Relaxed structures from a DFT study of the 180° domain wall on (11-20) in wurtzite ZnO

They can include metastable forms and reference structures, such as a clean host or a free molecule. Learned potentials proposed many of the starting structures, and made any amorphous part.

The unit cell (ZnO), relaxed in r2SCAN+rVV10:
{"group": "P6_3mc", "cell": {"a": 3.226, "c": 5.195}, "sites": [["O", "2b", "1/3", "2/3", 0.4398], ["Zn", "2b", "1/3", "2/3", 0.0602]]}

The unit cell (ZnO), relaxed in LDA:
{"group": "P6_3mc", "cell": {"a": 3.187, "c": 5.153}, "sites": [["O", "2b", "1/3", "2/3", 0.4392], ["Zn", "2b", "1/3", "2/3", 0.0608]]}

The unit cell (ZnO), relaxed in HSE06:
{"group": "P6_3mc", "cell": {"a": 3.25, "c": 5.221}, "sites": [["O", "2b", "1/3", "2/3", 0.4403], ["Zn", "2b", "1/3", "2/3", 0.0597]]}

The unit cell (ZnO), relaxed in r2SCAN:
{"group": "P6_3mc", "cell": {"a": 3.236, "c": 5.211}, "sites": [["O", "2b", "1/3", "2/3", 0.4398], ["Zn", "2b", "1/3", "2/3", 0.0602]]}

The unit cell (ZnO), relaxed in PBEsol:
{"group": "P6_3mc", "cell": {"a": 3.23, "c": 5.213}, "sites": [["O", "2b", "1/3", "2/3", 0.4395], ["Zn", "2b", "1/3", "2/3", 0.0605]]}
